Relaxed structures from a DFT study of interstitial Ni at the P core of the 30° Shockley partial in GaP (F-43m)

They can include metastable forms and reference structures, such as a clean host or a free molecule. Learned potentials proposed many of the starting structures, and made any amorphous part.

The defect in the dipole's cell (Ga288NiP288), relaxed in r2SCAN:
577
Lattice="20.6184 -18.908 0.9328 19.5518 18.908 -0.8187 0 0 15.4207" pbc="T T T"
P 12.016 9.042 -0.355
Ga 27.63 9.861 -0.263
P 16.531 5.895 -0.187
Ga 25.445 6.686 -0.194
P 18.744 9.037 -0.159
P 25.42 9.048 -0.193
Ga 14.261 9.821 -0.231
P 14.289 12.187 -0.201
Ga 23.289 3.536 -0.097
P 23.227 5.896 -0.147
Ga 18.765 6.677 -0.149
Ga 20.974 9.823 -0.148
P 20.984 12.185 -0.11
Ga 16.531 12.968 -0.125
Ga 23.209 12.976 -0.131
P 23.253 15.339 -0.053
Ga 14.587 0.4 0.035
P 16.596 15.329 -0.039
Ga 18.837 16.132 -0.01
Ga 25.83 -2.745 0.222
Ga 12.483 -2.706 0.312
P 12.354 -0.312 0.255
P 30.428 -3.449 0.383
Ga 10.3 -5.932 0.496
Ga 30.41 -5.836 0.473
P 10.295 -3.567 0.534
P 8.076 -6.694 0.593
Ga 5.921 -2.765 0.718
Ga 9.737 -0.214 0.722
Ga 32.696 -2.703 0.825
P 6.077 -0.396 0.868
Ga 3.867 0.413 0.942
P 39.639 -0.408 1.067
Ga 37.436 0.396 1.123
P 32.868 -0.357 1.231
P 4.064 2.774 1.155
Ga 6.318 3.558 1.213
P 6.383 5.917 1.307
Ga 33.163 3.604 1.444
P 10.892 2.576 1.546
P 33.201 5.954 1.48
Ga 8.641 6.661 1.48
Ga 10.895 9.857 1.547
P 30.952 2.889 1.609
P 13.128 5.838 1.639
Ga 28.759 6.737 1.614
P 28.745 9.085 1.639
Ga 13.152 3.445 1.691
P 26.56 5.907 1.724
Ga 15.377 6.646 1.725
P 15.375 9.017 1.709
Ga 24.308 9.825 1.744
P 17.72 2.745 1.824
P 24.406 2.75 1.833
Ga 19.946 3.531 1.839
Ga 26.615 3.543 1.774
P 19.885 5.89 1.785
Ga 22.11 6.676 1.781
P 22.085 9.037 1.775
Ga 17.615 9.809 1.766
P 17.637 12.174 1.803
P 24.31 12.187 1.783
Ga 19.87 12.968 1.826
P 28.888 -0.39 1.877
Ga 24.537 0.39 1.929
P 19.926 15.331 1.908
Ga 22.155 16.137 1.896
P 15.649 -0.41 1.993
P 22.325 -0.402 1.962
Ga 17.862 0.39 1.965
P 18.009 -16.143 2.124
Ga 20.231 -15.344 2.092
P 20.238 -3.544 2.099
Ga 15.781 -2.768 2.123
Ga 22.461 -2.759 2.101
P 20.296 -12.983 2.166
Ga 15.863 -12.182 2.225
Ga 22.526 -12.194 2.173
P 15.87 -9.825 2.248
P 22.551 -9.832 2.199
Ga 18.091 -9.044 2.203
Ga 24.786 -9.05 2.239
P 18.071 -6.686 2.185
P 24.78 -6.688 2.212
Ga 20.294 -5.902 2.167
P 13.573 -3.557 2.22
P 26.976 -3.536 2.191
Ga 29.207 -2.709 2.233
Ni 11.33 0.456 2.174
Ga 30.94 0.63 2.24
Ga 13.618 -5.916 2.264
Ga 27.017 -5.897 2.28
P 29.28 -9.865 2.378
Ga 11.419 -9.062 2.369
P 11.406 -6.708 2.401
P 31.535 -6.669 2.435
Ga 6.975 -5.931 2.545
Ga 9.215 -2.822 2.548
Ga 33.787 -5.913 2.648
P 6.992 -3.568 2.624
P 33.84 -3.551 2.734
Ga 36.105 -2.779 2.828
P 9.329 -0.459 2.948
P 2.755 -0.4 2.856
Ga 0.548 0.403 2.909
Ga 7.154 0.427 2.863
P 36.336 -0.42 3.031
Ga 34.143 0.361 3.128
P 7.435 2.759 3.159
P 34.247 2.752 3.328
Ga 9.747 3.396 3.424
P 9.767 5.808 3.43
Ga 32.096 6.725 3.426
Ga 29.885 3.698 3.547
P 29.857 6.023 3.542
Ga 12 6.643 3.542
P 12.012 9.028 3.498
Ga 14.254 9.817 3.624
Ga 27.631 9.828 3.589
P 14.325 2.708 3.667
P 27.727 2.759 3.694
Ga 16.565 3.513 3.726
P 16.516 5.874 3.667
P 23.227 5.89 3.706
Ga 18.752 6.663 3.704
Ga 25.445 6.68 3.658
P 18.736 9.025 3.695
P 25.415 9.038 3.66
Ga 20.966 9.814 3.706
P 14.278 12.187 3.654
P 20.977 12.177 3.743
Ga 16.521 12.967 3.732
Ga 23.2 12.968 3.725
Ga 27.803 0.375 3.82
P 21.072 2.744 3.775
Ga 23.288 3.531 3.755
P 16.577 15.329 3.824
P 23.24 15.331 3.804
Ga 18.816 16.131 3.847
P 19 -0.404 3.89
P 25.607 -0.404 3.894
Ga 14.47 0.355 3.881
Ga 21.209 0.387 3.877
P 21.33 -16.137 4.013
Ga 23.567 -15.338 4.024
P 16.907 -3.553 4.049
Ga 19.118 -2.761 4.016
P 12.236 -0.497 3.967
Ga 16.901 -15.349 4.068
P 16.961 -12.985 4.136
P 23.639 -12.977 4.102
Ga 19.183 -12.196 4.101
P 19.201 -9.834 4.127
Ga 21.428 -9.048 4.123
P 21.414 -6.688 4.103
Ga 16.958 -5.909 4.115
Ga 23.645 -5.907 4.125
P 23.591 -3.548 4.051
Ga 25.82 -2.755 4.084
Ga 25.881 -12.195 4.162
P 25.915 -9.829 4.18
Ga 14.76 -9.052 4.187
P 14.743 -6.698 4.177
P 28.173 -6.668 4.234
P 30.442 -3.446 4.233
Ga 12.487 -2.816 4.181
P 12.545 -9.839 4.268
Ga 28.161 -9.047 4.281
Ga 30.414 -5.835 4.325
P 8.07 -6.73 4.449
Ga 10.293 -5.979 4.365
P 10.291 -3.632 4.432
Ga 5.906 -2.777 4.584
Ga 32.731 -2.734 4.667
P 6.038 -0.41 4.747
Ga 31.007 0.626 4.72
Ga 3.846 0.413 4.81
P 39.586 -0.406 4.93
Ga 37.382 0.397 5.001
P 4.058 2.773 5.017
P 33.055 -0.413 5.074
Ga 6.313 3.558 5.084
P 6.38 5.916 5.168
Ga 33.183 3.608 5.277
P 33.207 5.955 5.334
Ga 8.642 6.647 5.325
P 30.986 2.871 5.426
Ga 10.893 9.854 5.399
P 10.925 2.632 5.454
P 13.141 5.855 5.496
Ga 28.753 6.732 5.496
P 28.743 9.074 5.506
Ga 13.17 3.48 5.562
Ga 26.606 3.542 5.61
P 19.881 5.885 5.637
P 26.554 5.904 5.58
Ga 15.383 6.656 5.58
Ga 22.106 6.667 5.633
P 15.378 9.022 5.561
P 22.076 9.025 5.629
Ga 17.616 9.809 5.619
Ga 24.298 9.806 5.599
P 24.29 12.162 5.638
P 29.063 -0.341 5.723
P 17.72 2.741 5.67
P 24.398 2.747 5.689
Ga 19.945 3.527 5.689
P 17.636 12.172 5.655
Ga 19.865 12.965 5.678
Ga 22.135 16.135 5.746
P 15.67 -0.419 5.803
P 22.305 -0.406 5.828
Ga 17.875 0.387 5.791
Ga 24.507 0.388 5.807
P 19.913 15.327 5.758
P 17.993 -16.141 5.984
Ga 20.218 -15.341 5.95
P 20.289 -12.98 6.022
Ga 22.52 -12.188 6.03
P 18.072 -6.689 6.045
Ga 20.293 -5.904 6.025
P 20.237 -3.546 5.958
P 26.997 -3.518 6.043
Ga 15.799 -2.774 5.974
Ga 22.458 -2.762 5.959
Ga 11.183 0.306 5.966
Ga 15.868 -12.181 6.078
P 15.871 -9.826 6.107
P 22.549 -9.827 6.055
Ga 18.091 -9.046 6.061
Ga 24.786 -9.043 6.097
P 24.786 -6.679 6.068
Ga 13.635 -5.953 6.122
Ga 27.026 -5.885 6.134
P 13.611 -3.602 6.078
Ga 29.235 -2.677 6.081
P 29.281 -9.875 6.228
Ga 11.43 -9.111 6.218
P 11.434 -6.777 6.235
P 31.531 -6.671 6.29
Ga 6.953 -5.974 6.396
Ga 9.169 -2.908 6.407
Ga 33.781 -5.913 6.511
P 6.953 -3.627 6.479
P 33.826 -3.548 6.611
Ga 36.086 -2.767 6.694
P 2.707 -0.402 6.697
Ga 0.52 0.407 6.75
Ga 7.066 0.405 6.72
P 36.263 -0.402 6.923
Ga 34.054 0.422 7.048
P 7.45 2.737 7.012
P 9.152 -0.605 7.058
P 34.23 2.788 7.196
Ga 9.756 3.446 7.301
P 9.764 5.834 7.292
Ga 32.094 6.709 7.288
Ga 29.891 3.59 7.384
P 29.873 5.947 7.391
Ga 12.006 6.658 7.394
P 12.014 9.038 7.352
Ga 27.623 9.827 7.445
P 14.369 2.733 7.522
P 27.707 2.773 7.541
P 16.531 5.891 7.521
Ga 25.44 6.672 7.515
P 25.412 9.029 7.515
Ga 14.258 9.819 7.478
P 14.284 12.185 7.507
Ga 27.879 0.42 7.616
P 21.07 2.743 7.63
Ga 16.594 3.534 7.579
Ga 23.287 3.53 7.611
P 23.222 5.888 7.562
Ga 18.763 6.672 7.559
P 18.739 9.031 7.55
Ga 20.967 9.814 7.561
P 20.969 12.174 7.598
Ga 16.526 12.966 7.584
Ga 23.19 12.96 7.576
P 18.98 -0.403 7.747
P 25.664 -0.393 7.723
Ga 14.626 0.389 7.731
Ga 21.19 0.386 7.738
P 16.584 15.327 7.671
P 23.211 15.32 7.653
Ga 18.821 16.131 7.702
P 12.474 -0.459 7.807
P 21.323 -16.135 7.867
Ga 16.897 -15.343 7.931
Ga 23.559 -15.332 7.878
P 16.906 -3.553 7.911
P 23.598 -3.541 7.905
Ga 19.117 -2.759 7.875
Ga 25.829 -2.746 7.932
P 16.957 -12.979 7.997
P 23.635 -12.973 7.956
Ga 19.18 -12.193 7.959
Ga 25.879 -12.196 8.02
P 19.201 -9.831 7.986
P 25.913 -9.83 8.037
Ga 21.428 -9.045 7.98
P 14.743 -6.71 8.047
P 21.417 -6.684 7.96
Ga 16.956 -5.912 7.975
Ga 23.648 -5.9 7.98
Ga 12.504 -2.819 7.996
P 12.54 -9.85 8.14
Ga 14.757 -9.064 8.051
Ga 28.16 -9.051 8.132
P 28.17 -6.671 8.087
P 30.428 -3.449 8.093
Ga 10.322 -6.071 8.181
Ga 30.41 -5.836 8.181
P 10.357 -3.757 8.195
P 8.073 -6.74 8.297
Ga 5.865 -2.79 8.419
Ga 32.696 -2.702 8.535
P 5.894 -0.413 8.566
Ga 3.745 0.43 8.657
P 39.605 -0.408 8.785
Ga 37.413 0.398 8.837
P 32.871 -0.355 8.942
P 4.051 2.778 8.869
Ga 6.325 3.544 8.93
P 6.381 5.908 9.023
Ga 33.163 3.603 9.161
P 33.2 5.953 9.204
Ga 8.638 6.662 9.184
P 9.214 -0.606 9.333
P 10.989 2.699 9.295
P 30.951 2.889 9.323
P 13.163 5.891 9.348
Ga 28.758 6.729 9.326
Ga 10.895 9.86 9.254
Ga 13.219 3.529 9.411
P 26.558 5.903 9.435
Ga 15.402 6.677 9.434
P 15.387 9.039 9.418
P 28.745 9.075 9.352
P 17.731 2.749 9.529
P 24.404 2.748 9.544
Ga 19.952 3.533 9.547
Ga 26.614 3.54 9.485
P 19.887 5.891 9.494
Ga 22.111 6.673 9.49
P 22.082 9.032 9.484
Ga 17.623 9.82 9.476
Ga 24.303 9.814 9.451
P 17.637 12.181 9.514
P 24.299 12.171 9.485
Ga 19.867 12.969 9.536
P 28.889 -0.39 9.589
Ga 11.315 0.378 9.649
Ga 24.534 0.389 9.64
P 19.913 15.33 9.619
Ga 22.137 16.132 9.604
P 15.692 -0.406 9.691
P 22.321 -0.401 9.674
Ga 17.889 0.394 9.672
P 17.998 -16.142 9.837
Ga 20.218 -15.339 9.806
P 20.239 -3.543 9.815
Ga 15.796 -2.764 9.833
Ga 22.462 -2.758 9.814
P 20.289 -12.979 9.878
Ga 15.862 -12.182 9.943
Ga 22.519 -12.189 9.886
P 22.548 -9.828 9.911
Ga 18.09 -9.045 9.919
P 18.072 -6.687 9.904
P 24.779 -6.684 9.924
Ga 20.294 -5.902 9.881
P 13.596 -3.574 9.931
P 26.976 -3.535 9.901
Ga 29.207 -2.709 9.944
P 15.869 -9.826 9.972
Ga 24.783 -9.045 9.951
Ga 13.626 -5.932 9.979
Ga 27.017 -5.896 9.989
Ga 9.198 -2.893 10.034
Ga 30.941 0.629 9.953
P 29.28 -9.864 10.085
Ga 11.426 -9.091 10.09
P 11.423 -6.748 10.116
P 31.535 -6.667 10.144
Ga 6.962 -5.957 10.237
P 6.979 -3.604 10.294
Ga 33.787 -5.912 10.358
P 33.839 -3.55 10.446
Ga 7.207 0.393 10.358
Ga 36.104 -2.779 10.543
P 2.692 -0.405 10.571
Ga 0.505 0.408 10.63
P 36.334 -0.42 10.753
Ga 34.142 0.36 10.846
P 7.503 2.714 10.842
P 34.245 2.751 11.044
Ga 9.79 3.461 11.147
P 9.775 5.847 11.141
Ga 12.016 6.671 11.248
Ga 32.094 6.734 11.151
P 12.018 9.049 11.208
Ga 29.885 3.701 11.261
P 29.857 6.027 11.257
Ga 14.262 9.831 11.334
Ga 27.634 9.84 11.296
P 14.369 2.751 11.379
P 27.726 2.761 11.406
Ga 16.6 3.538 11.437
P 16.536 5.897 11.378
P 23.23 5.894 11.417
Ga 18.767 6.677 11.415
Ga 25.448 6.686 11.368
P 18.746 9.037 11.405
P 25.419 9.044 11.37
Ga 20.974 9.821 11.416
P 14.283 12.197 11.366
Ga 16.526 12.973 11.445
Ga 23.207 12.971 11.428
Ga 27.802 0.377 11.532
P 21.075 2.747 11.486
Ga 23.29 3.534 11.466
P 20.983 12.183 11.452
P 16.582 15.333 11.539
P 23.252 15.334 11.499
P 12.35 -0.422 11.633
P 19 -0.398 11.611
P 25.606 -0.403 11.606
Ga 14.551 0.4 11.578
Ga 21.209 0.39 11.594
Ga 18.822 16.133 11.564
P 21.321 -16.135 11.723
Ga 23.559 -15.333 11.731
Ga 19.118 -2.755 11.732
Ga 16.898 -15.349 11.784
P 23.635 -12.973 11.813
Ga 19.181 -12.195 11.816
P 19.201 -9.833 11.842
Ga 21.428 -9.046 11.837
P 21.415 -6.686 11.817
Ga 16.955 -5.903 11.831
Ga 23.645 -5.904 11.838
P 16.904 -3.546 11.767
P 23.591 -3.546 11.764
Ga 12.469 -2.778 11.84
Ga 25.821 -2.753 11.796
P 16.961 -12.985 11.852
Ga 25.878 -12.194 11.87
P 25.914 -9.827 11.889
Ga 14.756 -9.04 11.91
P 14.735 -6.682 11.908
P 28.173 -6.666 11.942
P 30.442 -3.445 11.944
P 12.541 -9.826 12.005
Ga 28.16 -9.043 11.987
Ga 10.284 -5.928 12.023
Ga 30.415 -5.834 12.036
P 10.263 -3.557 12.015
P 8.072 -6.714 12.149
Ga 5.922 -2.779 12.258
P 6.092 -0.406 12.323
Ga 32.731 -2.735 12.379
Ga 31.006 0.626 12.435
Ga 3.879 0.41 12.451
P 39.589 -0.407 12.663
Ga 37.384 0.396 12.726
P 4.076 2.768 12.707
P 33.054 -0.414 12.79
Ga 6.337 3.54 12.757
P 6.388 5.906 12.861
Ga 33.183 3.609 12.992
Ga 8.64 6.669 13.032
P 30.986 2.872 13.138
P 33.208 5.958 13.051
Ga 10.895 9.86 13.111
P 10.978 2.735 13.159
P 13.165 5.903 13.206
Ga 28.756 6.751 13.208
P 28.743 9.099 13.219
Ga 13.217 3.545 13.268
Ga 26.607 3.551 13.322
P 26.557 5.915 13.292
Ga 15.405 6.683 13.289
Ga 22.112 6.676 13.345
P 15.391 9.044 13.272
P 22.084 9.035 13.34
Ga 17.629 9.823 13.33
Ga 24.306 9.819 13.308
P 24.301 12.178 13.345
P 29.062 -0.34 13.435
P 17.729 2.75 13.387
P 24.4 2.752 13.401
Ga 19.953 3.533 13.403
P 19.888 5.892 13.35
P 17.649 12.184 13.367
Ga 19.88 12.974 13.389
P 15.659 -0.4 13.528
P 22.304 -0.403 13.544
Ga 17.87 0.395 13.516
Ga 24.507 0.391 13.52
P 19.94 15.336 13.469
Ga 22.171 16.14 13.453
Ga 11.358 0.438 13.563
P 17.995 -16.143 13.696
Ga 20.22 -15.342 13.663
P 20.291 -12.981 13.735
Ga 22.521 -12.189 13.742
Ga 20.293 -5.901 13.737
P 20.235 -3.543 13.672
Ga 15.78 -2.756 13.681
Ga 22.457 -2.759 13.672
Ga 15.868 -12.178 13.792
P 15.872 -9.822 13.822
P 22.551 -9.827 13.766
Ga 18.092 -9.043 13.774
Ga 24.788 -9.042 13.806
P 18.071 -6.685 13.758
P 24.787 -6.678 13.778
Ga 13.61 -5.891 13.836
Ga 27.027 -5.884 13.845
P 13.563 -3.523 13.787
P 26.998 -3.518 13.754
Ga 29.235 -2.677 13.792
P 29.28 -9.86 13.939
Ga 11.414 -9.04 13.935
P 11.395 -6.677 13.95
P 31.533 -6.666 14.003
Ga 9.184 -2.881 14.016
P 9.202 -0.507 13.989
Ga 6.962 -5.949 14.099
Ga 33.784 -5.91 14.224
P 6.97 -3.596 14.171
P 33.829 -3.547 14.324
Ga 7.068 0.448 14.315
Ga 36.09 -2.768 14.408
P 2.795 -0.398 14.395
Ga 0.58 0.402 14.46
P 36.266 -0.404 14.643
P 7.459 2.76 14.708
Ga 34.056 0.42 14.762
P 34.234 2.785 14.906
Ga 9.764 3.479 15.02
P 9.761 5.859 14.995
Ga 32.089 6.73 14.994
Ga 29.892 3.597 15.094
P 29.873 5.956 15.1
Ga 12.007 6.662 15.109
P 14.367 2.745 15.23
Ga 27.879 0.423 15.326
P 21.072 2.746 15.345
P 27.709 2.777 15.251
Ga 16.597 3.539 15.295
P 25.666 -0.391 15.433
P 18.972 -0.4 15.467
Ga 21.185 0.388 15.454
P 21.34 -16.138 15.571
Ga 16.901 -15.345 15.642
Ga 23.576 -15.342 15.578
P 16.891 -3.544 15.616
P 23.6 -3.541 15.615
Ga 19.107 -2.757 15.584
P 16.961 -12.981 15.705
P 23.644 -12.981 15.663
Ga 19.183 -12.194 15.67
Ga 25.886 -12.201 15.719
P 19.204 -9.832 15.695
P 25.916 -9.833 15.742
Ga 21.431 -9.045 15.691
P 14.728 -6.686 15.747
P 21.419 -6.685 15.669
Ga 16.948 -5.903 15.682
Ga 23.65 -5.901 15.69
P 12.53 -9.821 15.842
Ga 14.751 -9.045 15.755
Ga 28.16 -9.049 15.844
P 28.171 -6.67 15.8
